Relaxed point defects in GaIn15N16 (I-43m)

Each is one defect in a periodic cell, named by the atoms that it adds and removes. Nearby atoms may have rearranged, and its site needn't be the most stable one. Unless it was free, the lattice is the bulk crystal's, which may come from another functional.

One interstitial Ga atom (Ga3In30N32, charge +3), relaxed in r2SCAN+rVV10:
65
Lattice="0 0 -9.9053 0 9.9053 0 9.9053 0 0" pbc="T T T"
N 1.118 1.157 -8.771
N 8.786 8.736 -8.823
N 6.145 1.293 -8.71
N 3.688 3.713 -8.688
N 8.655 3.719 -8.652
N 1.242 6.194 -8.667
N 6.177 6.227 -8.673
N 3.724 8.656 -8.656
In 7.456 0.013 -7.715
In 2.436 0.01 -7.521
In 9.895 2.452 -7.464
In 7.39 4.962 -7.464
In 0 7.453 -7.478
In 4.932 2.523 -7.429
In 2.492 4.964 -7.432
In 4.944 7.422 -7.404
N 3.633 1.278 -6.259
N 8.688 6.172 -6.251
N 1.205 3.702 -6.226
N 1.294 8.625 -6.234
N 8.55 1.164 -6.102
N 6.051 3.866 -6.146
N 3.81 6.114 -6.114
N 6.285 8.783 -6.117
In 0.263 0.012 -4.961
In 4.67 0.013 -4.965
Ga 7.42 0.014 -4.962
In 2.495 2.567 -4.966
In 7.386 2.768 -4.961
In 0.028 4.966 -4.966
Ga 4.907 4.962 -4.97
In 7.384 7.167 -4.965
In 2.492 7.361 -4.966
N 6.282 1.148 -3.814
N 3.812 3.817 -3.815
N 6.048 6.056 -3.791
N 8.551 8.765 -3.83
N 1.3 1.306 -3.692
N 8.695 3.759 -3.677
N 1.203 6.23 -3.704
N 3.634 8.645 -3.677
In 4.945 2.514 -2.523
In 2.489 4.967 -2.499
In 7.393 4.971 -2.467
In 4.932 7.401 -2.506
In 9.897 7.475 -2.46
In 2.444 0.014 -2.41
In 0.003 2.478 -2.449
In 7.455 0.011 -2.209
N 3.73 1.274 -1.274
N 1.245 3.736 -1.26
N 6.182 3.704 -1.256
N 8.655 6.209 -1.273
N 3.688 6.216 -1.244
N 6.144 8.63 -1.223
N 1.124 8.772 -1.162
N 8.789 1.198 -1.106
Ga 0.021 0.011 -0.015
In 4.906 0.009 -0.013
In 2.442 2.477 -0.013
In 7.443 2.511 -0.013
In 0.008 4.963 -0.009
In 4.92 4.965 -0.012
In 2.442 7.45 -0.011
In 7.442 7.419 -0.007

One interstitial In atom (Ga2In31N32, charge +3), loosely relaxed in r2SCAN+rVV10:
65
Lattice="0 0 -9.9053 0 9.9053 0 9.9053 0 0" pbc="T T T"
N 1.127 1.159 -8.778
N 8.797 8.727 -8.836
N 6.137 1.305 -8.726
N 3.685 3.717 -8.689
N 8.659 3.728 -8.665
N 1.245 6.194 -8.67
N 6.174 6.213 -8.684
N 3.714 8.652 -8.669
In 7.458 0.018 -7.768
In 2.436 0.007 -7.534
In 0.017 2.48 -7.492
In 7.391 4.957 -7.478
In 0.003 7.45 -7.482
In 4.93 2.529 -7.434
In 2.489 4.965 -7.434
In 4.91 7.388 -7.437
N 3.62 1.289 -6.272
N 8.698 6.156 -6.264
N 8.629 1.248 -6.175
N 1.213 3.713 -6.229
N 6.042 3.879 -6.155
N 1.305 8.617 -6.243
N 6.206 8.696 -6.209
N 3.798 6.104 -6.116
In 0.31 0.014 -4.96
In 4.611 0.016 -4.965
In 7.409 0.009 -4.964
In 2.493 2.581 -4.968
In 7.385 2.82 -4.954
In 0.04 4.967 -4.966
Ga 4.892 4.961 -4.97
In 7.38 7.11 -4.974
In 2.492 7.351 -4.964
N 3.801 3.824 -3.814
N 6.037 6.042 -3.781
N 6.206 1.232 -3.73
N 1.312 1.317 -3.683
N 8.705 3.777 -3.665
N 1.213 6.219 -3.701
N 3.623 8.637 -3.665
N 8.629 8.685 -3.749
In 4.915 2.542 -2.494
In 2.49 4.967 -2.498
In 7.394 4.975 -2.452
In 4.931 7.399 -2.501
In 2.442 0.015 -2.397
In 0.008 2.485 -2.444
In 0.018 7.449 -2.434
In 7.461 0.008 -2.155
N 3.719 1.278 -1.263
N 1.25 3.738 -1.257
N 8.659 6.201 -1.261
N 6.179 3.716 -1.248
N 3.686 6.214 -1.244
N 6.137 8.621 -1.208
N 1.133 8.77 -1.154
N 8.801 1.209 -1.092
Ga 0.035 0.012 -0.014
In 4.894 0.011 -0.013
In 2.441 2.478 -0.009
In 7.443 2.526 -0.018
In 0.012 4.964 -0.01
In 4.917 4.965 -0.014
In 2.441 7.449 -0.015
In 7.442 7.405 -0.004

N in place of one Ga atom (GaIn30N33, charge +2), loosely relaxed in r2SCAN+rVV10:
64
Lattice="0 0 -9.9053 0 9.9053 0 9.9053 0 0" pbc="T T T"
In 7.461 2.404 -9.85
In 2.468 2.459 -9.861
In 2.408 7.458 -9.852
N 8.961 8.945 -9.171
N 6.153 1.223 -8.682
N 3.751 3.743 -8.674
N 8.66 3.686 -8.667
N 1.235 6.142 -8.681
N 6.232 6.225 -8.68
N 3.694 8.652 -8.666
N 1.288 1.279 -8.626
In 7.463 0.055 -7.502
In 0.068 7.452 -7.501
In 2.469 0.045 -7.446
In 0.053 2.459 -7.447
In 4.953 2.51 -7.396
In 2.519 4.943 -7.394
In 7.414 4.938 -7.42
In 4.945 7.406 -7.419
N 8.69 6.231 -6.263
N 6.237 8.683 -6.261
N 3.752 1.232 -6.163
N 8.66 1.239 -6.219
N 1.237 3.744 -6.162
N 1.251 8.652 -6.218
N 6.119 3.81 -6.096
N 3.818 6.109 -6.094
In 2.519 2.512 -4.963
In 7.414 2.485 -4.967
Ga 4.955 4.945 -4.96
In 2.496 7.406 -4.965
In 7.388 7.38 -5.001
In 9.896 9.886 -4.997
In 9.899 4.964 -4.942
In 4.969 9.892 -4.942
N 1.235 1.224 -3.764
N 3.818 3.811 -3.796
N 6.099 6.089 -3.816
N 8.645 8.636 -3.759
N 6.233 1.225 -3.68
N 8.69 3.644 -3.675
N 1.232 6.225 -3.681
N 3.654 8.683 -3.673
In 0.068 2.405 -2.455
In 4.945 2.487 -2.499
In 2.496 4.94 -2.5
In 7.388 4.905 -2.525
In 4.916 7.379 -2.526
In 9.827 7.402 -2.504
In 7.409 9.816 -2.507
In 2.408 0.054 -2.448
N 3.694 1.239 -1.253
N 1.251 3.688 -1.254
N 8.645 6.147 -1.269
N 6.159 8.636 -1.269
N 6.238 3.645 -1.222
N 3.653 6.233 -1.223
N 8.962 0.733 -0.96
N 0.751 8.939 -0.966
N 9.576 9.563 -0.343
In 7.41 7.398 -0.088
In 9.896 4.91 -0.019
In 4.969 4.964 -0.014
In 4.918 9.885 -0.021

N in place of one Ga atom (GaIn30N33, charge +1, atomic moments summing to 0.7 μB), loosely relaxed in r2SCAN+rVV10:
64
Lattice="0 0 -9.9053 0 9.9053 0 9.9053 0 0" pbc="T T T"
In 7.503 2.379 -9.866
In 2.468 2.46 -9.853
In 2.388 7.495 -9.866
N 8.942 8.93 -9.168
N 1.251 1.241 -8.664
N 6.169 1.224 -8.682
N 3.749 3.741 -8.666
N 8.666 3.686 -8.662
N 1.234 6.159 -8.683
N 6.23 6.222 -8.685
N 3.695 8.657 -8.661
In 7.503 0.039 -7.527
In 0.051 7.493 -7.527
In 2.469 0.052 -7.446
In 0.062 2.459 -7.447
In 4.967 2.507 -7.399
In 7.416 4.938 -7.425
In 2.515 4.957 -7.398
In 4.946 7.406 -7.425
N 8.697 6.236 -6.272
N 6.243 8.688 -6.272
N 3.75 1.24 -6.165
N 8.666 1.244 -6.22
N 1.247 3.742 -6.164
N 1.255 8.656 -6.218
N 6.121 3.812 -6.094
N 3.819 6.112 -6.093
In 7.416 2.481 -4.968
Ga 4.951 4.943 -4.962
In 2.491 7.407 -4.965
In 7.389 7.381 -5.004
In 9.897 9.888 -4.991
In 2.515 2.507 -4.948
In 9.896 4.962 -4.944
In 4.969 9.888 -4.946
N 3.82 3.812 -3.793
N 6.096 6.087 -3.819
N 8.64 8.633 -3.765
N 1.234 1.222 -3.747
N 6.231 1.22 -3.684
N 8.697 3.634 -3.67
N 1.228 6.224 -3.682
N 3.646 8.689 -3.67
In 4.947 2.481 -2.5
In 2.491 4.94 -2.499
In 7.389 4.902 -2.525
In 4.913 7.381 -2.525
In 9.828 7.413 -2.493
In 7.42 9.821 -2.494
In 2.389 0.039 -2.411
In 0.051 2.378 -2.413
N 8.64 6.14 -1.272
N 6.151 8.634 -1.271
N 3.695 1.245 -1.249
N 6.243 3.634 -1.217
N 1.255 3.687 -1.25
N 3.646 6.236 -1.217
N 8.942 0.736 -0.974
N 0.751 8.927 -0.979
N 9.589 9.582 -0.324
In 7.42 7.411 -0.084
In 9.898 4.915 -0.018
In 4.969 4.96 -0.017
In 4.922 9.889 -0.016

N in place of one Ga atom (GaIn30N33, charge +3, atomic moments summing to 0.7 μB), loosely relaxed in r2SCAN+rVV10:
64
Lattice="0 0 -9.9053 0 9.9053 0 9.9053 0 0" pbc="T T T"
In 7.456 2.392 -9.862
In 2.402 7.448 -9.861
N 8.97 8.956 -9.165
N 6.15 1.22 -8.686
N 3.754 3.745 -8.664
N 8.651 3.684 -8.679
N 1.23 6.139 -8.685
N 6.227 6.219 -8.684
N 3.693 8.642 -8.676
N 1.416 1.407 -8.499
In 7.455 0.044 -7.511
In 0.055 7.444 -7.51
In 4.965 2.509 -7.397
In 9.892 2.521 -7.385
In 7.402 4.937 -7.424
In 2.518 4.956 -7.395
In 4.946 7.393 -7.423
In 2.529 9.884 -7.385
N 8.684 6.226 -6.266
N 6.233 8.677 -6.265
N 3.754 1.242 -6.161
N 8.652 1.227 -6.221
N 1.249 3.746 -6.16
N 1.238 8.641 -6.22
N 6.117 3.81 -6.096
N 3.819 6.108 -6.094
In 7.402 2.482 -4.968
Ga 4.953 4.943 -4.962
In 2.493 7.393 -4.966
In 7.385 7.377 -5
In 9.894 9.883 -4.997
In 2.518 2.51 -4.949
In 9.889 4.965 -4.94
In 4.971 9.882 -4.941
N 1.231 1.221 -3.766
N 3.819 3.811 -3.797
N 6.098 6.089 -3.817
N 8.647 8.638 -3.755
N 6.228 1.221 -3.686
N 8.684 3.64 -3.679
N 1.23 6.221 -3.685
N 3.65 8.677 -3.678
In 2.402 0.045 -2.458
In 0.054 2.394 -2.46
In 4.947 2.483 -2.513
In 2.493 4.939 -2.512
In 7.385 4.906 -2.529
In 4.916 7.376 -2.529
In 9.823 7.393 -2.513
In 7.398 9.811 -2.516
N 3.694 1.23 -1.264
N 1.238 3.685 -1.265
N 8.648 6.151 -1.267
N 6.159 8.639 -1.266
N 6.234 3.64 -1.228
N 3.65 6.228 -1.229
N 8.968 0.743 -0.952
N 0.763 8.955 -0.952
N 9.565 9.555 -0.351
In 7.397 7.389 -0.095
In 2.529 2.521 -0.023
In 9.893 4.908 -0.022
In 4.971 4.964 -0.024
In 4.915 9.885 -0.021

N in place of one In atom (Ga2In29N33, charge +2), loosely relaxed in r2SCAN+rVV10:
64
Lattice="0 0 -9.9053 0 9.9053 0 9.9053 0 0" pbc="T T T"
In 7.437 7.427 -9.897
In 4.916 0.065 -9.828
In 0.083 4.898 -9.832
Ga 9.893 9.895 -9.846
N 3.429 3.429 -9.165
N 1.092 1.094 -8.765
N 6.209 1.276 -8.667
N 8.682 3.706 -8.656
N 1.273 6.209 -8.666
N 6.159 6.16 -8.658
N 3.705 8.68 -8.659
N 8.714 8.715 -8.745
In 2.367 0.02 -7.496
In 0.02 2.368 -7.494
In 4.901 2.438 -7.477
In 2.437 4.912 -7.466
In 7.414 4.926 -7.409
In 4.927 7.415 -7.407
In 9.89 7.45 -7.435
In 7.449 9.892 -7.436
N 3.671 1.227 -6.247
N 1.227 3.673 -6.246
N 6.048 3.77 -6.154
N 8.667 6.169 -6.188
N 1.243 8.625 -6.15
N 6.169 8.669 -6.187
N 8.624 1.244 -6.15
N 3.772 6.053 -6.147
In 4.915 0.014 -4.96
In 2.494 2.494 -4.986
In 0.012 4.917 -4.961
Ga 4.951 4.949 -4.998
In 7.398 7.399 -4.957
In 7.394 2.49 -4.929
In 2.491 7.402 -4.925
In 9.891 9.892 -4.937
N 3.802 3.8 -3.844
N 6.08 6.078 -3.814
N 6.146 1.229 -3.657
N 1.262 1.266 -3.726
N 1.23 6.148 -3.66
N 8.635 8.635 -3.693
N 8.738 3.66 -3.636
N 3.658 8.747 -3.628
In 4.979 2.591 -2.53
In 2.589 4.975 -2.535
In 7.445 4.966 -2.514
In 4.963 7.443 -2.517
In 7.452 0.006 -2.433
In 2.379 0.089 -2.364
In 0.074 2.382 -2.374
In 0.008 7.452 -2.433
N 6.224 3.71 -1.236
N 8.719 6.124 -1.211
N 3.704 6.224 -1.239
N 6.131 8.707 -1.214
N 8.771 1.135 -1.128
N 1.132 8.774 -1.129
N 3.448 1.759 -0.968
N 1.754 3.453 -0.963
N 2.84 2.843 -0.36
In 4.986 4.992 -0.082
In 7.488 2.458 -0.009
In 2.452 7.488 -0.011

N in place of one In atom (Ga2In29N33, charge -2), loosely relaxed in r2SCAN+rVV10:
64
Lattice="0 0 -9.9053 0 9.9053 0 9.9053 0 0" pbc="T T T"
In 7.452 2.434 -9.896
In 4.946 4.98 -9.865
In 2.439 7.42 -9.892
In 7.458 7.498 -9.892
In 4.897 9.887 -9.826
N 1.469 1.119 -9.164
N 8.804 8.823 -8.754
N 8.672 3.694 -8.655
N 6.26 6.241 -8.651
N 6.157 1.246 -8.649
N 3.808 3.826 -8.586
N 1.228 6.19 -8.629
N 3.722 8.581 -8.606
In 0.134 2.451 -7.562
In 7.462 0.036 -7.443
In 4.939 2.561 -7.413
In 7.418 4.931 -7.392
In 2.536 4.956 -7.414
In 0.002 7.468 -7.443
In 2.515 9.901 -7.447
In 4.985 7.362 -7.348
N 3.713 1.246 -6.203
N 8.701 1.302 -6.232
N 1.248 3.697 -6.213
N 8.673 6.213 -6.199
N 1.25 8.706 -6.196
N 6.209 8.703 -6.183
N 6.113 3.822 -6.054
N 3.814 6.114 -6.03
In 9.887 0.035 -4.96
In 9.902 4.93 -4.961
In 2.5 7.429 -4.951
In 4.959 0.038 -4.927
In 2.507 2.508 -4.941
In 7.377 2.492 -4.93
Ga 4.953 4.944 -4.916
In 7.394 7.401 -4.945
N 3.795 3.801 -3.768
N 6.09 6.103 -3.787
N 1.247 1.251 -3.709
N 8.648 3.694 -3.715
N 1.224 6.22 -3.749
N 3.697 8.716 -3.671
N 8.626 8.684 -3.724
N 6.114 1.28 -3.599
In 7.383 4.926 -2.489
In 2.468 4.96 -2.471
In 4.954 7.417 -2.487
In 9.839 7.38 -2.501
In 2.336 9.826 -2.456
In 7.426 0.031 -2.438
In 0.026 2.494 -2.422
In 4.798 2.516 -2.329
N 1.176 3.811 -1.319
N 6.182 3.691 -1.199
N 3.706 6.225 -1.237
N 8.595 6.194 -1.235
N 1.093 8.64 -1.189
N 6.144 8.707 -1.223
N 8.778 1.137 -1.147
N 3.196 1.214 -0.873
Ga 9.901 9.826 -0.123
N 2.327 1.847 -0.038
In 0.021 4.941 -0.014

N in place of one In atom (Ga2In29N33, charge +3, atomic moments summing to 0.7 μB), loosely relaxed in r2SCAN+rVV10:
64
Lattice="0 0 -9.9053 0 9.9053 0 9.9053 0 0" pbc="T T T"
In 4.926 0.079 -9.841
In 0.077 4.925 -9.842
N 3.418 3.417 -9.155
N 6.219 1.281 -8.672
N 8.684 3.72 -8.671
N 1.278 6.219 -8.672
N 6.162 6.162 -8.668
N 3.719 8.686 -8.672
N 8.715 8.717 -8.749
N 0.933 0.936 -8.597
In 4.927 2.447 -7.472
In 2.446 4.927 -7.474
In 9.869 2.45 -7.426
In 7.41 4.941 -7.411
In 4.939 7.411 -7.412
In 9.89 7.443 -7.439
In 2.448 9.87 -7.427
In 7.441 9.891 -7.439
N 3.69 1.246 -6.242
N 8.625 1.24 -6.154
N 1.245 3.692 -6.241
N 6.057 3.779 -6.151
N 3.779 6.055 -6.152
N 8.67 6.175 -6.191
N 1.239 8.626 -6.154
N 6.173 8.67 -6.191
In 4.932 0.014 -4.956
In 2.505 2.506 -4.982
In 0.014 4.934 -4.955
Ga 4.954 4.954 -4.995
In 7.398 7.4 -4.956
In 7.393 2.501 -4.926
In 2.501 7.393 -4.927
In 9.892 9.893 -4.933
N 3.805 3.806 -3.836
N 6.081 6.082 -3.816
N 6.153 1.237 -3.662
N 1.268 1.27 -3.741
N 1.238 6.154 -3.66
N 8.639 8.64 -3.7
N 8.74 3.668 -3.641
N 3.667 8.74 -3.642
In 4.977 2.589 -2.531
In 2.589 4.976 -2.53
In 7.44 4.967 -2.517
In 4.966 7.44 -2.517
In 7.451 0.008 -2.447
In 2.39 0.082 -2.398
In 0.08 2.391 -2.397
In 0.007 7.451 -2.447
N 6.223 3.704 -1.237
N 8.715 6.135 -1.22
N 3.704 6.223 -1.236
N 6.134 8.715 -1.221
N 8.78 1.144 -1.143
N 1.144 8.78 -1.143
N 3.434 1.735 -0.952
N 1.736 3.433 -0.952
N 2.829 2.828 -0.347
In 4.989 4.988 -0.087
In 7.492 2.46 -0.016
In 7.425 7.427 -0.007
In 2.459 7.491 -0.016
Ga 9.834 9.834 -0.02

N in place of one In atom (Ga2In29N33, charge -1, atomic moments summing to 0.7 μB), loosely relaxed in r2SCAN+rVV10:
64
Lattice="0 0 -9.9053 0 9.9053 0 9.9053 0 0" pbc="T T T"
In 7.447 2.432 -9.894
In 0.019 4.946 -9.9
In 4.939 4.969 -9.856
In 2.441 7.419 -9.891
In 7.455 7.492 -9.888
In 4.894 9.894 -9.815
N 1.463 1.179 -9.155
N 8.805 8.819 -8.752
N 8.664 3.696 -8.658
N 6.255 6.235 -8.651
N 6.161 1.247 -8.645
N 3.789 3.803 -8.599
N 1.232 6.186 -8.628
N 3.718 8.579 -8.61
In 2.517 0.004 -7.458
In 0.101 2.484 -7.529
In 7.46 0.027 -7.444
In 4.936 2.558 -7.415
In 7.412 4.937 -7.387
In 2.541 4.951 -7.416
In 4.981 7.365 -7.35
In 0.007 7.465 -7.441
N 3.713 1.244 -6.202
N 8.702 1.296 -6.231
N 1.252 3.699 -6.209
N 8.677 6.21 -6.195
N 1.257 8.705 -6.2
N 6.211 8.697 -6.181
N 6.114 3.817 -6.053
N 3.813 6.112 -6.031
In 9.892 0.025 -4.962
In 9.903 4.931 -4.954
In 4.952 0.027 -4.934
In 2.505 2.502 -4.947
In 7.389 2.502 -4.931
Ga 4.955 4.948 -4.921
In 2.5 7.422 -4.946
In 7.397 7.398 -4.941
N 3.788 3.801 -3.775
N 6.091 6.099 -3.783
N 1.247 1.25 -3.714
N 8.663 3.691 -3.694
N 1.23 6.204 -3.727
N 3.701 8.71 -3.667
N 8.631 8.683 -3.72
N 6.121 1.274 -3.616
In 7.389 4.932 -2.482
In 2.483 4.953 -2.46
In 4.955 7.413 -2.48
In 9.854 7.394 -2.49
In 2.349 9.836 -2.467
In 7.42 0.022 -2.44
In 0.016 2.46 -2.426
In 4.846 2.547 -2.386
N 1.18 3.778 -1.301
N 6.181 3.688 -1.197
N 3.709 6.216 -1.232
N 8.613 6.189 -1.23
N 1.11 8.671 -1.176
N 6.139 8.71 -1.217
N 8.764 1.134 -1.146
N 3.214 1.267 -0.879
N 2.245 1.838 -0.14
Ga 9.879 9.827 -0.124

Ga in place of one N atom (Ga3In30N31, charge +2), loosely relaxed in r2SCAN+rVV10:
64
Lattice="0 0 -9.9053 0 9.9053 0 9.9053 0 0" pbc="T T T"
In 4.999 4.988 -9.783
N 6.199 1.264 -8.685
N 8.609 3.757 -8.691
N 1.267 6.197 -8.685
N 6.283 6.282 -8.659
N 3.758 8.606 -8.69
N 8.762 8.761 -8.745
N 1.103 1.102 -8.64
Ga 2.454 2.456 -7.605
In 9.645 2.428 -7.459
In 5.157 2.655 -7.487
In 2.642 5.155 -7.474
In 9.881 7.434 -7.462
In 2.431 9.646 -7.46
In 7.433 9.879 -7.462
In 7.423 5.013 -7.396
In 5.014 7.42 -7.396
N 3.605 1.357 -6.351
N 1.352 3.601 -6.346
N 8.709 6.194 -6.18
N 6.194 8.707 -6.179
N 8.581 1.216 -6.137
N 6.144 3.863 -6.059
N 3.863 6.141 -6.06
N 1.219 8.58 -6.138
In 4.942 0.039 -4.973
In 0.037 4.94 -4.969
In 9.9 9.898 -4.958
In 7.386 2.513 -4.912
Ga 4.984 4.982 -4.929
In 2.515 7.386 -4.91
In 7.419 7.418 -4.942
In 2.53 2.527 -4.767
N 3.849 3.849 -3.781
N 6.116 6.116 -3.809
N 1.239 1.236 -3.716
N 6.17 1.247 -3.702
N 8.691 3.716 -3.724
N 1.249 6.169 -3.702
N 3.718 8.692 -3.724
N 8.666 8.663 -3.72
In 7.452 0.002 -2.471
In 9.867 2.441 -2.475
In 4.983 2.535 -2.479
In 2.537 4.981 -2.478
In 7.417 4.986 -2.506
In 4.986 7.416 -2.504
In 0.004 7.45 -2.469
In 2.444 9.867 -2.473
N 3.733 1.231 -1.297
N 1.229 3.732 -1.301
N 8.679 6.19 -1.26
N 6.191 8.678 -1.26
N 6.195 3.753 -1.212
N 3.76 6.186 -1.208
N 8.771 1.14 -1.143
N 1.144 8.768 -1.142
In 2.353 2.356 -0.206
In 7.457 2.463 -0.057
In 2.468 7.453 -0.058
In 4.957 0 -0.012
In 0.001 4.955 -0.013
In 7.483 7.483 -0.036
Ga 9.874 9.871 -0.001

Ga in place of one N atom (Ga3In30N31, charge +4), loosely relaxed in r2SCAN+rVV10:
64
Lattice="0 0 -9.9053 0 9.9053 0 9.9053 0 0" pbc="T T T"
In 7.674 2.452 -9.892
In 9.887 4.991 -9.891
In 2.393 7.481 -9.895
In 7.491 7.471 -9.902
In 4.951 9.673 -9.892
Ga 9.872 9.871 -9.901
Ga 4.864 2.58 -9.817
N 6.073 1.358 -8.758
N 1.075 1.104 -8.709
N 8.727 8.788 -8.745
N 8.68 3.759 -8.609
N 1.233 6.2 -8.642
N 6.228 6.27 -8.617
N 3.677 8.62 -8.612
In 7.438 0.018 -7.444
In 9.889 2.463 -7.403
In 7.411 4.979 -7.378
In 9.87 7.49 -7.417
In 2.428 9.896 -7.432
In 2.381 5.095 -7.261
In 4.939 7.429 -7.342
In 4.965 2.503 -7.146
N 3.65 1.229 -6.167
N 8.628 1.258 -6.186
N 1.211 3.718 -6.182
N 8.658 6.225 -6.186
N 1.232 8.67 -6.169
N 6.198 8.708 -6.203
N 3.798 6.124 -6.063
N 6.108 3.862 -6.049
In 2.446 2.514 -4.926
In 7.429 2.509 -4.945
Ga 4.936 4.993 -4.933
In 9.869 5.001 -4.915
In 2.458 7.446 -4.911
In 7.399 7.425 -4.936
In 4.946 9.89 -4.941
In 9.883 9.903 -4.938
N 3.762 3.851 -3.84
N 6.082 6.095 -3.795
N 6.219 1.219 -3.728
N 1.246 1.255 -3.697
N 8.633 3.727 -3.678
N 1.216 6.22 -3.679
N 3.687 8.714 -3.672
N 8.64 8.666 -3.709
In 4.948 2.528 -2.723
In 7.452 0.004 -2.452
In 9.868 2.46 -2.499
In 2.481 4.971 -2.508
In 7.38 4.976 -2.488
In 4.947 7.42 -2.543
In 2.428 0.005 -2.442
In 9.883 7.47 -2.449
N 1.202 3.758 -1.272
N 3.649 6.26 -1.252
N 6.204 8.617 -1.278
N 8.793 1.124 -1.166
N 8.632 6.176 -1.243
N 3.831 1.367 -1.133
N 6.098 3.609 -1.132
N 1.135 8.788 -1.134
In 2.129 2.335 -0.098
In 4.997 5.256 -0.033

Ga in place of one N atom (Ga3In30N31, charge -2), loosely relaxed in r2SCAN+rVV10:
64
Lattice="0 0 -9.9053 0 9.9053 0 9.9053 0 0" pbc="T T T"
In 4.95 0.001 -9.902
In 7.44 2.45 -9.896
In 0 4.949 -9.9
In 2.447 7.444 -9.896
Ga 3.735 3.726 -8.752
N 8.764 8.762 -8.771
N 1.051 1.051 -8.733
N 6.279 1.138 -8.659
N 1.139 6.277 -8.659
N 6.298 6.305 -8.679
N 8.648 3.716 -8.647
N 3.714 8.652 -8.647
In 2.457 0.01 -7.442
In 0.009 2.459 -7.444
In 7.367 4.943 -7.412
In 4.94 7.375 -7.408
In 9.85 7.495 -7.431
In 7.498 9.848 -7.431
In 5.071 2.334 -7.292
In 2.346 5.073 -7.297
N 8.653 1.241 -6.179
N 8.65 6.199 -6.202
N 1.239 8.654 -6.178
N 6.201 8.654 -6.2
N 3.698 1.149 -6.107
N 1.152 3.701 -6.113
N 6.135 3.805 -6.034
N 3.807 6.141 -6.029
In 0.003 0.004 -4.953
In 2.514 2.517 -4.958
In 7.399 7.399 -4.953
In 7.42 2.49 -4.931
Ga 4.944 4.944 -4.946
In 9.875 4.981 -4.92
In 2.487 7.419 -4.93
In 4.982 9.874 -4.915
N 3.809 3.811 -3.79
N 6.1 6.098 -3.821
N 1.247 1.25 -3.729
N 6.206 1.233 -3.687
N 8.682 3.694 -3.728
N 1.231 6.205 -3.687
N 3.694 8.678 -3.727
N 8.653 8.653 -3.724
In 7.462 4.976 -2.566
In 4.978 7.46 -2.566
In 7.463 0.014 -2.451
In 9.865 2.437 -2.491
In 4.951 2.513 -2.469
In 2.512 4.952 -2.468
In 0.012 7.461 -2.451
In 2.434 9.863 -2.497
N 3.714 1.174 -1.318
N 1.181 3.713 -1.309
N 6.327 3.698 -1.338
N 8.667 6.191 -1.27
N 3.696 6.331 -1.337
N 6.192 8.667 -1.271
N 8.765 1.14 -1.145
N 1.138 8.766 -1.148
In 5.134 5.139 -0.19
In 2.273 2.265 -0.121
In 7.503 7.503 -0.032
Ga 9.868 9.868 -0.012

Ga in place of one N atom (Ga3In30N31, charge +3, atomic moments summing to 0.6 μB), loosely relaxed in r2SCAN+rVV10:
64
Lattice="0 0 -9.9053 0 9.9053 0 9.9053 0 0" pbc="T T T"
In 5.033 5.026 -9.888
N 6.202 1.249 -8.69
N 8.605 3.757 -8.692
N 1.251 6.201 -8.689
N 6.26 6.258 -8.669
N 3.759 8.602 -8.692
N 8.779 8.778 -8.749
N 1.175 1.174 -8.627
Ga 2.47 2.471 -7.57
In 9.641 2.441 -7.452
In 9.874 7.441 -7.459
In 2.445 9.641 -7.452
In 7.441 9.872 -7.459
In 5.175 2.56 -7.423
In 7.415 5.004 -7.4
In 2.551 5.174 -7.412
In 5.005 7.413 -7.4
N 3.595 1.34 -6.333
N 1.336 3.592 -6.33
N 8.698 6.193 -6.189
N 6.194 8.696 -6.188
N 8.587 1.215 -6.142
N 6.132 3.854 -6.07
N 3.853 6.13 -6.07
N 1.218 8.586 -6.143
In 4.955 0.021 -4.962
In 0.02 4.953 -4.96
In 9.901 9.898 -4.954
In 7.394 2.51 -4.911
Ga 4.977 4.975 -4.933
In 2.511 7.394 -4.91
In 7.418 7.417 -4.94
In 2.52 2.519 -4.747
N 3.846 3.846 -3.782
N 6.11 6.109 -3.814
N 1.235 1.232 -3.704
N 6.181 1.24 -3.706
N 8.692 3.715 -3.723
N 1.242 6.18 -3.706
N 3.718 8.691 -3.724
N 8.665 8.663 -3.72
In 7.462 0.001 -2.463
In 9.866 2.444 -2.471
In 4.987 2.526 -2.495
In 2.527 4.986 -2.494
In 7.426 4.99 -2.515
In 4.991 7.423 -2.514
In 0.004 7.46 -2.462
In 2.446 9.864 -2.47
N 3.747 1.228 -1.299
N 1.228 3.745 -1.3
N 8.676 6.194 -1.258
N 6.195 8.674 -1.259
N 6.205 3.736 -1.229
N 3.74 6.2 -1.226
N 8.778 1.147 -1.135
N 1.15 8.776 -1.134
In 2.368 2.367 -0.243
In 7.456 2.458 -0.052
In 2.462 7.454 -0.051
In 9.897 4.957 -0.014
In 7.49 7.488 -0.033
In 4.958 9.895 -0.015
Ga 9.89 9.887 -0.008
